Relaxed structures from a DFT study of one Ti atom on free-standing monolayer 1T-TiS2 with two S vacancies, one in each face and as close as they can be

They can include metastable forms and reference structures, such as a clean host or a free molecule. Learned potentials proposed many of the starting structures, and made any amorphous part.

A slab (S30Ti17, net moment 2 μB), relaxed in r2SCAN+rVV10:
47
Lattice="13.645 0 0 -6.8225 11.8169 0 0 0 17" pbc="T T F"
S 0.99 2.667 6.719
S 10.842 2.579 6.936
S 4.367 2.569 7.023
S 7.506 2.53 7.089
S -0.922 5.527 7.102
S 2.619 5.53 7.121
S 5.942 5.449 7.221
S 9.245 5.484 7.165
S -2.629 8.372 7.212
S 0.856 8.435 7.24
S -0.873 11.323 7.192
S 7.589 8.319 7.335
S -4.528 11.242 7.274
S 4.283 8.387 7.388
S 2.831 11.348 7.535
Ti -0.812 2.058 7.917
Ti 2.665 1.562 8.157
Ti 9.059 1.647 8.414
Ti 0.861 4.615 8.37
Ti 10.945 4.469 8.47
Ti 5.856 1.512 8.617
Ti 4.269 4.451 8.59
Ti -0.891 7.439 8.571
Ti -2.539 10.36 8.577
Ti 7.553 4.5 8.676
Ti 2.462 7.315 8.682
Ti 9.418 7.278 8.689
Ti 0.794 10.382 8.664
Ti 5.912 7.223 8.849
Ti 7.743 10.002 8.802
Ti 4.189 10.006 8.949
S 12.95 0.081 9.153
S -0.883 3.446 9.816
S 4.019 0.549 9.901
S 2.423 3.328 9.882
S 7.637 0.578 9.992
S 9.398 3.375 9.955
S 0.759 6.345 10.012
S -2.551 6.37 10.023
S -0.903 9.38 10.035
S 5.877 3.422 10.052
S 4.148 6.287 10.132
S -4.24 9.32 10.146
Ti 0.689 1.794 10.243
S 7.714 6.306 10.164
S 2.465 9.295 10.219
S 5.993 9.169 10.281

A slab (S30Ti17, net moment 2 μB), relaxed in r2SCAN+rVV10:
47
Lattice="13.645 0 0 -6.8225 11.8169 0 0 0 17" pbc="T T F"
S 4.395 2.54 6.779
S 10.99 2.539 6.822
S 7.693 8.252 6.824
S -0.818 11.363 6.849
S 0.83 2.38 6.897
S 7.684 2.501 6.886
S -0.857 5.437 6.878
S 2.607 5.431 6.85
S 6.006 5.408 6.888
S 9.35 5.401 6.865
S -2.545 8.359 6.88
S 0.858 8.376 6.901
S -4.347 11.349 6.897
S 4.275 8.446 6.985
S 2.628 11.299 6.982
Ti 2.823 1.631 8.065
Ti -0.989 1.88 8.203
Ti 0.906 4.508 8.246
Ti -5.689 10.025 8.205
Ti -2.465 10.354 8.25
Ti 6.08 1.486 8.326
Ti 9.316 1.522 8.296
Ti 4.324 4.524 8.328
Ti -2.623 4.55 8.3
Ti -4.196 7.273 8.304
Ti 2.498 7.303 8.315
Ti 5.975 7.31 8.299
Ti -0.852 7.391 8.269
Ti 0.747 10.334 8.316
Ti 7.676 4.433 8.38
Ti 3.962 10.17 8.513
S 4.197 0.534 9.635
S 2.558 3.372 9.633
S 11.199 0.533 9.657
S -0.83 3.494 9.744
S 5.973 3.451 9.739
S 9.382 3.455 9.743
S 0.826 6.379 9.731
S 7.681 6.401 9.745
S -0.887 9.345 9.733
S -4.213 9.355 9.745
S 6.06 9.438 9.658
S 7.66 0.491 9.755
S -2.528 6.42 9.764
S 4.252 6.393 9.755
S 2.435 9.286 9.861
Ti 6.539 11.657 10.221

A slab (S30Ti17, net moment 2 μB), relaxed in r2SCAN+rVV10:
47
Lattice="13.645 0 0 -6.8225 11.8169 0 0 0 17" pbc="T T F"
S 10.809 2.851 6.632
S 7.469 2.585 6.795
S 4.332 2.56 6.895
S -0.852 5.536 7.018
S 9.202 5.586 6.96
S 2.51 5.511 7.107
S 5.84 5.515 7.057
S -2.634 8.38 7.142
S -0.879 11.232 7.14
S 0.856 8.476 7.248
S 7.553 8.416 7.314
S -4.54 11.223 7.335
S 0.737 2.296 7.36
S 4.261 8.477 7.396
S 3.768 11.805 7.671
Ti 12.24 1.75 8.068
Ti 9.091 1.8 8.133
Ti 2.892 1.459 8.233
Ti 10.927 4.553 8.271
Ti 5.997 1.503 8.4
Ti 7.502 4.536 8.403
Ti 4.194 4.444 8.456
Ti 0.812 4.604 8.469
Ti -0.955 7.37 8.486
Ti 9.371 7.285 8.553
Ti -2.641 10.338 8.573
Ti 5.914 7.224 8.738
Ti 2.484 7.364 8.694
Ti 0.555 10.253 8.749
Ti 7.77 10.005 8.918
Ti 4.353 9.98 9.09
S 13.116 0.007 9.631
S 7.82 0.569 9.696
S 9.325 3.44 9.706
Ti 0.647 2.011 9.798
S -1.144 3.42 9.781
S 5.937 3.431 9.834
S 4.234 0.548 9.895
S 2.537 3.352 9.852
S -2.603 6.375 9.918
S 4.157 6.257 10.048
S 7.703 6.255 10.004
S 0.718 6.354 10.013
S -0.976 9.301 10.073
S -4.193 9.244 10.17
S 2.457 9.383 10.167
S 6.041 8.99 10.368

A slab (S30Ti17, net moment 2 μB), relaxed in r2SCAN+rVV10:
47
Lattice="13.645 0 0 -6.8225 11.8169 0 0 0 17" pbc="T T F"
S 1.092 2.844 6.63
S 4.435 2.578 6.795
S 7.573 2.55 6.897
S -0.888 5.53 7.016
S 2.704 5.58 6.962
S 6.065 5.506 7.059
S 9.394 5.503 7.106
S 0.896 8.373 7.143
S -0.859 11.224 7.142
S 4.352 8.412 7.316
S -2.595 8.468 7.25
S 2.799 11.214 7.336
S 11.167 2.286 7.359
S 7.644 8.469 7.397
S -5.509 11.797 7.671
Ti -0.336 1.74 8.067
Ti 2.811 1.794 8.131
Ti 9.012 1.45 8.235
Ti 0.978 4.549 8.268
Ti 5.907 1.494 8.401
Ti 4.403 4.53 8.405
Ti 7.709 4.44 8.457
Ti -2.551 4.596 8.468
Ti -0.785 7.362 8.489
Ti 2.535 7.281 8.555
Ti 0.902 10.33 8.576
Ti 5.989 7.222 8.738
Ti -4.223 7.355 8.694
Ti -2.294 10.244 8.751
Ti 4.135 10.004 8.922
Ti 7.555 9.97 9.092
S 12.435 0.001 9.64
S 4.08 0.56 9.692
S 2.578 3.432 9.705
Ti 11.258 2.004 9.794
S -0.597 3.413 9.78
S 5.966 3.423 9.834
S 7.668 0.541 9.897
S 9.368 3.344 9.853
S 0.863 6.368 9.918
S 4.201 6.248 10.006
S 7.748 6.248 10.048
S -2.458 6.347 10.013
S -0.764 9.294 10.077
S 2.455 9.237 10.173
S -4.195 9.373 10.169
S 5.869 8.981 10.37

A slab (S30Ti17, net moment 2 μB), relaxed in r2SCAN+rVV10:
47
Lattice="13.645 0 0 -6.8225 11.8169 0 0 0 17" pbc="T T F"
S 7.568 2.537 6.776
S 11.048 2.764 6.776
Ti 12.145 0.764 6.928
S 4.219 2.499 6.928
S 3.245 11.329 6.934
S -0.787 5.519 7.008
S 9.3 5.529 6.987
S -2.656 8.43 7.047
S 0.88 8.408 7.042
S -0.924 11.28 6.978
S 2.526 5.39 7.091
S 5.918 5.38 7.069
S 4.303 8.288 7.191
S 7.563 8.388 7.208
S -4.654 11.354 7.319
S 0.447 2.307 7.401
Ti 9.21 1.523 7.966
Ti 6.006 1.458 8.338
Ti 2.739 1.6 8.338
Ti -2.569 4.803 8.342
Ti 7.617 4.467 8.368
Ti -0.899 7.466 8.421
Ti 4.247 4.46 8.521
Ti 2.436 7.252 8.491
Ti -4.248 7.368 8.517
Ti 0.59 10.254 8.477
Ti -2.674 10.381 8.46
Ti 0.741 4.415 8.558
Ti 5.974 7.211 8.662
Ti 4.233 9.932 8.736
Ti 7.695 10.011 8.791
Ti 12.11 2.256 8.943
S 5.863 11.76 9.119
S 7.843 0.506 9.601
S 9.771 3.112 9.633
S 4.223 0.57 9.814
S 6.042 3.384 9.801
S 2.512 3.369 9.863
S -2.571 6.54 9.932
S 0.796 6.511 9.926
S 2.459 9.346 9.945
S -0.944 9.418 9.915
S 7.736 6.217 9.95
S 4.162 6.267 9.981
S -4.242 9.315 10.075
S -0.833 3.985 10.224
S 5.932 9.053 10.167

A slab (S30Ti17), relaxed in r2SCAN+rVV10:
47
Lattice="13.645 0 0 -6.8225 11.8169 0 0 0 17" pbc="T T F"
S 7.731 7.836 6.699
S 4.444 2.54 7.014
S 5.978 5.184 6.999
S 9.422 5.172 7.089
S -2.498 8.311 7.085
S 7.691 2.366 7.215
S -0.87 5.37 7.188
S 2.551 5.467 7.184
S 0.909 8.387 7.231
S -0.822 11.308 7.172
S -4.299 11.429 7.235
S 11.03 2.379 7.328
S 0.668 2.342 7.354
S 2.547 11.346 7.358
S 4.449 8.631 7.477
Ti 7.947 9.764 7.846
Ti 2.73 1.859 8.304
Ti 5.991 7.003 8.298
Ti 9.387 7.175 8.367
Ti -2.423 10.218 8.513
Ti 5.939 1.447 8.603
Ti 7.694 4.26 8.614
Ti 0.851 4.517 8.58
Ti 4.307 4.454 8.587
Ti -0.832 7.353 8.558
Ti 2.571 7.376 8.642
Ti 11.027 4.504 8.663
Ti 0.754 10.315 8.705
Ti 9.212 1.487 8.834
Ti 12.526 1.711 8.834
Ti 3.934 10.482 8.91
S 6.434 11.108 8.986
Ti -4.884 11.462 9.655
S 7.633 6.424 9.847
S -4.423 9.205 9.764
S 4.094 0.525 9.923
S 4.364 6.417 9.947
S 2.545 3.434 9.984
S 5.95 3.426 10.018
S -2.584 6.417 9.981
S 0.873 6.416 10.03
S 7.518 0.469 10.146
S 9.327 3.526 10.126
S -0.942 9.291 10.066
S -0.865 3.517 10.155
S 2.486 9.328 10.213
S 10.939 0.609 10.301

A slab (S30Ti17, net moment 4 μB), relaxed in r2SCAN+rVV10:
47
Lattice="13.645 0 0 -6.8225 11.8169 0 0 0 17" pbc="T T F"
S 7.618 7.585 6.544
S 6.334 10.578 6.614
S 4.231 8.23 6.942
Ti -4.984 9.582 6.896
S -4.115 11.738 6.926
S 5.863 5.066 7.05
S -2.75 8.464 6.987
S 7.583 2.458 7.142
S 0.778 8.393 7.101
S -0.846 11.372 7.134
S 2.578 11.425 7.085
S 4.376 2.561 7.185
S 9.403 5.186 7.184
S 2.409 5.31 7.288
S -0.893 5.345 7.363
S 11.115 2.424 7.491
S 0.653 2.061 7.846
Ti 4.235 10.254 8.098
Ti 5.915 6.974 8.153
Ti -6.212 11.484 8.313
Ti 9.209 7.188 8.401
Ti 2.553 7.404 8.502
Ti -0.995 7.508 8.472
Ti 0.821 10.32 8.528
Ti -2.553 10.438 8.482
Ti 9.093 1.591 8.557
Ti 2.914 1.678 8.62
Ti 5.988 1.467 8.703
Ti 7.601 4.314 8.688
Ti 4.203 4.431 8.74
Ti 10.946 4.594 8.836
Ti 0.798 4.678 8.9
Ti 12.483 1.896 9.175
S -4.9 9.621 9.26
S 7.515 6.495 9.841
S 2.759 9.463 9.769
S 5.488 11.485 9.827
S 4.321 6.535 9.891
S -0.912 9.425 9.909
S 7.727 0.42 10.044
S -2.708 6.625 9.98
S 0.783 6.638 10.05
S 4.193 0.431 10.068
S 5.932 3.438 10.13
S 9.305 3.386 10.137
S 2.531 3.462 10.147
S -0.957 3.731 10.456

A slab (S30Ti17, net moment 2 μB), relaxed in r2SCAN+rVV10:
47
Lattice="13.645 0 0 -6.8225 11.8169 0 0 0 17" pbc="T T F"
S 10.473 2.852 6.405
S 0.861 2.608 6.503
S 2.554 5.429 6.941
S -1.02 5.58 6.86
S 7.402 2.557 6.959
S 5.901 5.505 7.113
S 9.091 5.667 7.075
S 4.286 8.317 7.135
S 0.808 8.405 7.073
Ti 12.408 2.029 7.189
S 2.725 11.295 7.155
S 4.277 2.34 7.307
S -2.696 8.554 7.336
S -0.958 11.234 7.319
S 7.614 8.539 7.362
Ti 9.094 1.632 8.084
S 5.958 11.765 8.143
Ti 10.811 4.527 8.196
Ti 0.714 4.641 8.155
S -4.39 11.781 8.308
Ti 4.262 4.519 8.393
Ti 2.455 7.315 8.467
Ti -0.918 7.379 8.457
Ti 0.93 10.299 8.544
Ti 6.208 1.344 8.635
Ti 0.86 1.695 8.642
Ti 7.512 4.524 8.586
Ti 4.163 10.03 8.584
Ti 5.886 7.325 8.734
Ti 9.391 7.36 8.721
Ti 7.659 10.064 8.984
Ti -2.361 10.294 9.013
S -1.023 3.119 9.244
Ti 3.637 1.72 9.409
S 9.387 3.363 9.689
S 2.131 3.385 9.843
S 0.737 6.299 9.822
S 8.031 0.527 9.898
S -2.565 6.255 9.89
S 5.739 3.369 9.974
S 4.11 6.282 9.973
S 2.542 9.247 10.002
S 7.615 6.311 10.098
S -0.676 9.189 10.1
S 5.84 9.313 10.207
S -4.276 9.242 10.309
S 4.897 0.246 10.595

A slab (S30Ti17, net moment 4 μB), relaxed in r2SCAN+rVV10:
47
Lattice="13.645 0 0 -6.8225 11.8169 0 0 0 17" pbc="T T F"
Ti 5.938 9.571 6.621
S 7.741 8.158 7.064
S 5.958 5.208 7.21
S -4.073 11.355 7.208
S 4.383 2.479 7.269
S 7.673 2.417 7.396
S 9.403 5.296 7.358
S -0.864 5.351 7.449
S 2.493 5.355 7.407
S -2.5 8.305 7.382
S 0.839 8.326 7.445
S 4.169 8.404 7.441
S -0.785 11.304 7.392
S 10.994 2.452 7.46
S 2.496 11.346 7.462
S 0.749 2.248 7.63
Ti -5.411 10.022 8.382
S 6.202 11.13 8.371
Ti 5.937 7.012 8.505
Ti 2.843 1.601 8.616
Ti 7.693 4.323 8.83
Ti 0.873 4.399 8.842
Ti 4.271 4.382 8.809
Ti 9.452 7.246 8.75
Ti -0.853 7.325 8.806
Ti -2.392 10.315 8.803
Ti 6.056 1.463 8.863
Ti 12.478 1.707 8.929
Ti 11.003 4.51 8.888
Ti 2.478 7.283 8.876
Ti 0.735 10.28 8.907
Ti 3.895 10.443 8.943
Ti 9.222 1.529 8.987
S 4.345 6.415 10.136
S 7.583 6.47 10.074
S 4.184 0.474 10.173
S 2.577 3.345 10.192
S 5.957 3.434 10.242
S -4.281 9.315 10.165
S 7.592 0.436 10.344
S -0.9 3.454 10.346
S 9.33 3.507 10.333
S 0.836 6.323 10.281
S -2.57 6.411 10.278
S -0.888 9.267 10.299
S 2.509 9.281 10.335
S 10.999 0.497 10.379

A slab (S30Ti17, net moment 4 μB), relaxed in r2SCAN+rVV10:
47
Lattice="13.645 0 0 -6.8225 11.8169 0 0 0 17" pbc="T T F"
S 10.372 2.816 6.542
S 12.325 0.209 6.619
S 1.28 2.398 6.928
Ti -1.022 2.728 6.896
S 2.416 11.383 6.942
S -0.872 5.22 6.987
S 7.312 2.559 7.052
S 2.597 5.413 7.136
S 5.912 5.354 7.144
S 0.83 8.313 7.1
S 4.357 8.353 7.083
S 4.398 2.523 7.191
S 9.188 5.564 7.183
S -1.024 11.262 7.293
S -2.647 8.388 7.362
S 7.652 8.432 7.49
S -4.716 11.367 7.857
Ti 4.177 10.374 8.093
Ti 8.994 1.655 8.154
Ti 0.012 0.708 8.321
Ti 10.825 4.397 8.396
Ti 0.937 4.399 8.484
Ti -0.823 7.22 8.468
Ti 2.518 7.383 8.527
Ti 0.865 10.346 8.501
Ti 2.9 1.702 8.63
Ti 5.919 7.096 8.558
Ti 5.932 1.443 8.745
Ti 7.531 4.442 8.688
Ti 4.258 4.468 8.706
Ti 9.449 7.199 8.835
Ti -2.382 10.184 8.903
Ti 7.879 9.872 9.18
S -0.945 2.778 9.261
S 9.379 3.28 9.842
S 2.746 9.494 9.765
S 5.862 10.834 9.828
S 7.815 0.493 9.893
S 0.877 6.332 9.908
S -2.444 6.172 9.98
S 4.22 6.5 10.044
S -0.687 9.196 10.049
S 2.464 3.436 10.077
S 5.937 3.434 10.133
S 7.578 6.385 10.135
S 4.259 0.477 10.152
S -4.069 9.135 10.458

A slab (S30Ti17, net moment 4 μB), relaxed in r2SCAN+rVV10:
47
Lattice="13.645 0 0 -6.8225 11.8169 0 0 0 17" pbc="T T F"
S 7.759 8.098 6.544
S 6.017 5.189 6.949
S -2.504 8.442 6.863
S 0.869 8.39 6.869
S 4.271 8.365 6.851
S 2.608 11.397 6.93
S 9.51 5.202 7.02
S -0.926 11.408 6.954
S 7.713 2.403 7.09
S 2.479 5.293 7.107
S 1.313 0.342 7.171
S 4.043 2.363 7.228
S -0.714 5.333 7.159
S 11.701 2.207 7.74
Ti -5.682 9.932 7.826
Ti 6.003 7.149 8.098
Ti -4.145 7.232 8.163
Ti 2.598 7.398 8.259
Ti -0.8 7.514 8.311
Ti 0.814 10.361 8.295
Ti 3.887 10.149 8.377
Ti -2.292 10.236 8.441
Ti 9.356 1.391 8.517
Ti 5.981 1.508 8.471
Ti 7.796 4.319 8.528
Ti 4.244 4.422 8.494
Ti -2.407 4.637 8.6
Ti 13.015 0.342 8.687
Ti 0.886 4.854 8.846
Ti 2.566 1.574 8.9
S 6.148 9.767 9.154
S -4.314 9.403 9.509
S 7.694 6.482 9.635
S 4.392 6.516 9.709
S -2.602 6.642 9.815
S 2.425 9.267 9.814
S 4.223 0.402 9.913
S 7.647 0.455 9.864
S 6.021 3.435 9.897
S 0.937 6.763 9.949
S -0.782 9.371 9.856
S 9.55 3.364 10.013
S 10.916 0.089 10.073
Ti 11.785 2.247 10.104
S 2.569 3.598 10.056
S 0.468 1.248 10.387
S -0.816 4.244 10.456
